Relaxed structures: Fm-3m CoSi2(110) on Pm-3m YPt3(100)

5 cells of CoSi2(110) on 6 of YPt3(100), with [1-11] along [012]; the film is strained by +3.3% and −2.6% in the plane and −0.5% along its normal. The learned potential PET-MAD placed the film on the substrate, for up to three pairs of terminations. DFT then relaxed up to 6 Å on each side of the interface, with the rest of the substrate held and the rest of the film rigid, and the same atoms of each slab alone.

The interface (35 Co, 54 Pt, 70 Si and 18 Y atoms), relaxed in r2SCAN+rVV10:
177
Lattice="4.0882 8.1764 0 -8.1764 8.1764 0 0 0 38.4" pbc="T T F"
Y -0.002 0.001 7.413
Y -4.09 4.089 7.413
Y -0.001 4.089 7.413
Y -4.09 8.177 7.413
Y -0.002 8.177 7.413
Y -4.09 12.265 7.413
Pt -2.047 6.133 7.721
Pt 2.041 6.133 7.721
Pt -6.135 10.222 7.721
Pt -2.047 10.222 7.721
Pt 2.041 10.222 7.721
Pt -2.047 14.31 7.721
Pt 0 2.045 9.606
Pt -2.045 4.091 9.604
Pt 2.043 4.091 9.604
Pt -4.088 6.134 9.606
Pt 0 6.134 9.606
Pt -6.133 8.179 9.604
Pt -2.045 8.179 9.604
Pt 2.043 8.179 9.604
Pt -4.088 10.222 9.606
Pt 0 10.222 9.606
Pt -2.045 12.267 9.604
Pt -4.088 14.31 9.606
Y 0 0 11.665
Pt -2.043 2.046 11.688
Y -4.088 4.088 11.665
Y 0 4.088 11.665
Pt -6.132 6.135 11.688
Pt -2.043 6.135 11.688
Pt 2.045 6.135 11.688
Y -4.088 8.177 11.665
Y 0 8.177 11.665
Pt -6.132 10.223 11.688
Pt -2.044 10.223 11.688
Y -4.088 12.265 11.665
Pt 0.024 2.056 13.693
Pt -2.045 4.085 13.703
Pt -4.105 6.099 13.715
Pt 0.003 6.179 13.713
Pt -6.139 8.157 13.69
Pt -2.05 8.165 13.711
Pt 2.063 8.181 13.729
Pt -4.115 10.222 13.718
Pt 0.004 10.197 13.704
Pt -2.065 12.244 13.733
Pt -6.117 12.292 13.709
Pt -4.091 14.3 13.741
Pt -1.959 2.043 15.723
Y 0.029 4.181 15.675
Pt -2.093 6.11 15.726
Y -4.165 8.142 15.716
Y -8.1 8.186 15.739
Pt -2.099 10.151 15.711
Y 0.022 12.16 15.732
Pt 2.058 6.216 15.821
Y 0.02 8.224 15.79
Pt -6.141 10.224 15.773
Y -4.15 12.255 15.8
Pt -2.055 14.241 15.774
Pt 0.061 2.358 17.713
Pt -2.14 8.119 17.697
Pt -2.041 12.086 17.683
Pt -4.144 6.001 17.837
Pt -0.144 6.145 17.775
Pt 2.263 8.424 17.86
Pt -4.066 10.186 17.872
Pt -2.153 4.04 17.952
Pt 2.013 4.415 17.955
Pt -6.04 8.125 17.979
Pt -3.948 14.343 17.98
Pt -0.143 10.056 18.081
Si 1.723 10.393 19.562
Co -2.436 6.517 19.709
Si 0.925 3.468 19.847
Si 3.102 7.361 19.824
Si -1.38 8.629 19.847
Si -2.739 10.999 19.761
Co -1.674 13.247 19.772
Co -0.232 1.335 19.87
Si -3.523 4.523 19.866
Si -4.798 7.088 19.857
Co 0.826 8.133 19.87
Si -6.074 9.392 19.918
Si -0.236 6.151 20.04
Co -5.005 11.333 19.959
Si -3.943 13.268 20.029
Co -2.94 3.215 21.621
Co 0.314 4.761 21.649
Si -3.072 7.706 21.639
Co -2.075 9.814 21.612
Si -1.109 11.904 21.634
Si -0.71 2.683 21.672
Si -1.94 5.306 21.669
Si 1.388 6.876 21.729
Co -5.354 8.145 21.718
Si -7.66 8.468 21.733
Si 0.202 9.306 21.711
Si -2.275 14.252 21.738
Si -4.34 10.186 21.751
Si -5.608 12.525 21.77
Co -4.559 14.565 21.768
Si -3.505 4.406 23.549
Co -2.495 6.494 23.54
Si -1.505 8.575 23.528
Si 1.749 10.183 23.545
Co -0.087 1.544 23.569
Si 0.931 3.599 23.569
Si -0.246 6.011 23.551
Si -4.751 6.907 23.571
Si 3.012 7.657 23.593
Co 0.752 8.091 23.574
Si -5.996 9.315 23.586
Si -2.691 10.957 23.555
Co -4.972 11.354 23.613
Co -1.666 13.013 23.568
Si -3.931 13.389 23.61
Si -0.663 2.763 25.441
Co -2.92 3.192 25.441
Co 0.351 4.828 25.441
Si -1.908 5.257 25.441
Si 1.363 6.892 25.441
Si -3.116 7.669 25.441
Co -5.373 8.098 25.441
Si -7.631 8.527 25.441
Si 0.155 9.304 25.441
Co -2.102 9.733 25.441
Si -4.361 10.162 25.441
Si -1.09 11.798 25.441
Si -5.569 12.575 25.441
Si -2.298 14.21 25.441
Co -4.555 14.639 25.441
Co -0.062 1.555 27.313
Si 0.95 3.624 27.289
Si -3.524 4.395 27.289
Si -0.254 6.03 27.289
Co -2.515 6.461 27.313
Si -4.773 6.895 27.289
Si 3.017 7.665 27.289
Co 0.756 8.096 27.313
Si -1.503 8.53 27.289
Si -5.977 9.301 27.289
Si 1.768 10.165 27.289
Si -2.706 10.936 27.289
Co -4.968 11.367 27.313
Co -1.697 13.002 27.313
Si -3.956 13.436 27.289
Si -0.659 2.756 29.17
Co -2.922 3.192 29.172
Co 0.348 4.827 29.172
Si -1.914 5.266 29.169
Si 1.357 6.901 29.169
Si -3.112 7.662 29.17
Co -5.375 8.098 29.172
Si -7.637 8.537 29.169
Si 0.158 9.297 29.17
Co -2.105 9.733 29.172
Si -4.367 10.172 29.169
Si -1.096 11.807 29.169
Si -5.565 12.568 29.17
Si -2.294 14.203 29.17
Co -4.558 14.639 29.172
Si 0.985 3.554 30.94
Si -3.561 4.464 30.944
Si -0.29 6.1 30.944
Si -4.739 6.825 30.94
Si 2.98 7.735 30.944
Si -1.468 8.46 30.94
Si -6.014 9.37 30.944
Si 1.802 10.095 30.94
Si -2.743 11.006 30.944
Si -3.921 13.366 30.94
Co -0.062 1.555 31.012
Co -2.515 6.461 31.012
Co 0.755 8.097 31.012
Co -4.968 11.367 31.012
Co -1.698 13.002 31.012

The strained slab of Fm-3m CoSi2(110) alone (35 Co and 70 Si atoms), relaxed in r2SCAN+rVV10:
105
Lattice="4.0882 8.1764 0 -8.1764 8.1764 0 0 0 25.6" pbc="T T F"
Co -0.09 1.558 7.168
Si -3.507 4.375 7.244
Co -2.514 6.463 7.165
Co 0.759 8.122 7.166
Si -1.518 8.546 7.246
Si 1.74 10.215 7.248
Si -2.683 10.893 7.25
Co -4.941 11.368 7.168
Co -1.696 12.982 7.166
Si 0.983 3.571 7.279
Si -0.272 6.099 7.29
Si -4.754 6.826 7.292
Si 2.993 7.7 7.284
Si -6.015 9.359 7.281
Si -3.931 13.401 7.284
Co 0.35 4.83 9.049
Si -1.927 5.261 9.048
Si -3.101 7.666 9.048
Co -5.379 8.097 9.046
Si -0.676 2.755 9.053
Co -2.928 3.2 9.121
Si 1.355 6.908 9.053
Si -7.647 8.538 9.052
Si 0.16 9.301 9.054
Co -2.1 9.727 9.117
Si -4.353 10.172 9.052
Si -1.098 11.803 9.054
Si -5.559 12.565 9.051
Si -2.295 14.195 9.053
Co -4.558 14.639 9.063
Co -0.055 1.555 10.93
Si 0.946 3.623 10.932
Si -0.255 6.03 10.934
Co -2.514 6.464 10.929
Si -4.774 6.898 10.934
Si 3.021 7.668 10.941
Co 0.763 8.088 10.932
Si -5.974 9.303 10.932
Si 1.772 10.149 10.948
Si -2.711 10.954 10.947
Co -4.972 11.371 10.93
Co -1.703 13.016 10.932
Si -3.961 13.435 10.941
Si -3.535 4.413 10.951
Si -1.493 8.515 10.95
Si -0.665 2.763 12.806
Co -2.922 3.193 12.806
Co 0.348 4.828 12.806
Si -1.911 5.257 12.806
Si 1.36 6.892 12.806
Si -3.118 7.669 12.806
Co -5.375 8.099 12.806
Si -7.634 8.528 12.806
Si 0.152 9.305 12.806
Co -2.105 9.734 12.806
Si -4.363 10.163 12.806
Si -1.093 11.798 12.806
Si -5.571 12.575 12.806
Si -2.3 14.21 12.806
Co -4.557 14.64 12.806
Co -0.064 1.556 14.678
Si 0.948 3.625 14.654
Si -3.527 4.395 14.654
Si -0.256 6.031 14.654
Co -2.517 6.462 14.678
Si -4.776 6.896 14.654
Si 3.015 7.666 14.654
Co 0.753 8.097 14.678
Si -1.505 8.531 14.654
Si -5.979 9.301 14.654
Si 1.765 10.166 14.654
Si -2.709 10.937 14.654
Co -4.97 11.368 14.678
Co -1.7 13.003 14.678
Si -3.958 13.437 14.654
Si -0.662 2.757 16.535
Co -2.925 3.192 16.537
Co 0.346 4.828 16.537
Si -1.916 5.267 16.534
Si 1.354 6.902 16.534
Si -3.115 7.662 16.535
Co -5.378 8.098 16.537
Si -7.64 8.537 16.534
Si 0.156 9.298 16.535
Co -2.107 9.733 16.537
Si -4.369 10.173 16.534
Si -1.099 11.808 16.534
Si -5.568 12.568 16.535
Si -2.297 14.204 16.535
Co -4.56 14.639 16.537
Si 0.982 3.555 18.305
Si -3.563 4.465 18.309
Si -0.293 6.1 18.309
Si -4.741 6.825 18.305
Si 2.978 7.736 18.309
Si -1.471 8.461 18.305
Si -6.016 9.371 18.309
Si 1.8 10.096 18.305
Si -2.746 11.006 18.309
Si -3.924 13.367 18.305
Co -0.065 1.556 18.377
Co -2.518 6.462 18.377
Co 0.753 8.097 18.377
Co -4.971 11.368 18.377
Co -1.7 13.003 18.377

The interface (35 Co, 54 Pt, 70 Si and 18 Y atoms), relaxed in r2SCAN+rVV10:
177
Lattice="4.0882 8.1764 0 -8.1764 8.1764 0 0 0 38.4" pbc="T T F"
Pt -0.002 2.045 7.432
Pt -2.045 4.087 7.432
Pt 2.044 4.087 7.432
Pt -4.09 6.133 7.432
Pt -0.002 6.133 7.432
Pt -6.133 8.175 7.432
Pt -2.045 8.175 7.432
Pt 2.044 8.175 7.432
Pt -4.09 10.221 7.432
Pt -0.002 10.221 7.432
Pt -2.045 12.263 7.432
Pt -4.09 14.309 7.432
Y 0.001 0 9.383
Pt -2.045 2.044 9.404
Y -4.088 4.088 9.383
Y 0.001 4.088 9.383
Pt -6.133 6.133 9.404
Pt -2.045 6.133 9.404
Pt 2.043 6.133 9.404
Y -4.088 8.177 9.383
Y 0.001 8.177 9.383
Pt -6.133 10.221 9.404
Pt -2.045 10.221 9.404
Y -4.088 12.265 9.383
Pt -0.001 2.044 11.435
Pt -2.045 4.086 11.434
Pt 2.043 4.086 11.434
Pt -4.089 6.132 11.435
Pt -0.001 6.132 11.435
Pt -6.133 8.174 11.434
Pt -2.045 8.174 11.434
Pt 2.043 8.174 11.434
Pt -4.089 10.22 11.435
Pt -0.001 10.22 11.435
Pt -2.045 12.262 11.434
Pt -4.089 14.309 11.435
Y -4.09 8.175 13.447
Y -4.093 12.269 13.448
Y 0.001 12.259 13.448
Pt -2.04 2.047 13.474
Y -0.002 4.087 13.464
Pt -2.045 6.132 13.456
Pt 2.036 6.126 13.474
Y -0.002 8.174 13.457
Y 4.086 8.177 13.457
Pt -6.135 10.218 13.456
Pt -2.041 10.214 13.459
Pt -2.051 14.312 13.459
Pt 0.031 2.05 15.537
Pt -2.041 4.101 15.524
Pt 2.035 4.074 15.525
Pt -4.085 6.125 15.464
Pt -0.037 6.125 15.537
Pt -6.151 8.195 15.518
Pt -2.03 8.156 15.519
Pt 2.042 8.175 15.493
Pt -4.097 10.226 15.464
Pt 0.009 10.232 15.519
Pt -2.047 12.264 15.491
Pt -4.103 14.294 15.519
Y -4.092 8.177 17.407
Pt -2 2.02 17.546
Y -4.104 4.111 17.506
Y -0.005 4.088 17.537
Pt 1.992 6.154 17.546
Y 0.009 8.185 17.489
Y 4.073 8.165 17.489
Pt -2.056 10.253 17.527
Y -4.079 12.24 17.508
Pt -2.038 14.275 17.527
Pt -2.135 6.091 17.776
Pt -6.052 10.262 17.772
Si -1.075 2.083 19.796
Si -2.204 4.521 19.84
Si 1.059 6.094 19.795
Si -3.35 6.798 19.836
Co -5.64 7.425 19.779
Co -2.554 8.93 19.78
Si -4.844 9.556 19.835
Co 0.739 10.63 19.785
Si -1.525 10.979 19.781
Si -5.989 11.833 19.838
Si -2.58 13.553 19.78
Co -4.843 13.899 19.788
Co -0.009 4.09 20.153
Si -0.347 8.749 20.193
Si -3.76 15.782 20.194
Co -2.054 12.266 21.588
Co -0.421 0.809 21.697
Co -2.92 5.697 21.723
Si -5.139 6.179 21.674
Si 2.623 6.887 21.709
Co 0.402 7.369 21.696
Si -1.938 7.759 21.729
Si -6.257 8.596 21.729
Si 1.446 9.467 21.709
Si -3.057 10.177 21.674
Co -5.276 10.658 21.722
Si 0.206 11.808 21.675
Si -4.313 12.723 21.676
Si 0.663 2.785 21.79
Si -0.683 5.393 21.791
Si -1.468 11.08 23.529
Si -2.64 13.451 23.529
Si -1.033 2.03 23.587
Co -0.01 4.089 23.553
Si -2.285 4.497 23.585
Si 1.013 6.148 23.587
Si -3.485 6.931 23.593
Co -5.738 7.356 23.571
Si -0.199 8.558 23.581
Co -2.458 8.998 23.571
Si -4.711 9.424 23.593
Co 0.792 10.618 23.575
Si -5.912 11.858 23.585
Co -4.899 13.914 23.576
Si -3.909 15.973 23.582
Co -0.418 0.819 25.445
Si 0.594 2.883 25.445
Si -0.614 5.295 25.445
Co -2.871 5.725 25.445
Si -5.13 6.154 25.445
Si 2.657 6.93 25.445
Co 0.4 7.36 25.445
Si -1.859 7.789 25.445
Si -6.337 8.566 25.445
Si 1.411 9.424 25.445
Si -3.067 10.201 25.445
Co -5.324 10.631 25.445
Si 0.204 11.836 25.445
Co -2.053 12.266 25.445
Si -4.312 12.695 25.445
Si -1.022 2.021 27.292
Co -0.013 4.088 27.317
Si -2.271 4.521 27.293
Si 0.999 6.157 27.293
Si -3.475 6.927 27.292
Co -5.737 7.358 27.317
Si -0.205 8.562 27.292
Co -2.466 8.994 27.317
Si -4.724 9.427 27.293
Co 0.805 10.629 27.317
Si -1.454 11.063 27.293
Si -5.928 11.833 27.292
Si -2.658 13.468 27.292
Co -4.919 13.899 27.317
Si -3.907 15.968 27.293
Co -0.421 0.818 29.176
Si 0.588 2.893 29.173
Si -0.61 5.288 29.173
Co -2.874 5.724 29.176
Si -5.135 6.163 29.173
Si 2.66 6.924 29.173
Co 0.397 7.359 29.176
Si -1.865 7.798 29.173
Si -6.334 8.559 29.173
Si 1.406 9.434 29.173
Si -3.063 10.194 29.173
Co -5.327 10.63 29.176
Si 0.207 11.829 29.173
Co -2.056 12.265 29.176
Si -4.318 12.704 29.173
Si -1.059 2.091 30.947
Si -2.237 4.451 30.944
Si 1.034 6.087 30.944
Si -3.512 6.997 30.947
Si -0.241 8.632 30.947
Si -4.69 9.357 30.944
Si -1.419 10.992 30.944
Si -5.965 11.903 30.947
Si -2.694 13.538 30.947
Si -3.872 15.898 30.944
Co -0.014 4.088 31.016
Co -5.737 7.358 31.016
Co -2.466 8.994 31.016
Co 0.804 10.629 31.016
Co -4.919 13.899 31.016
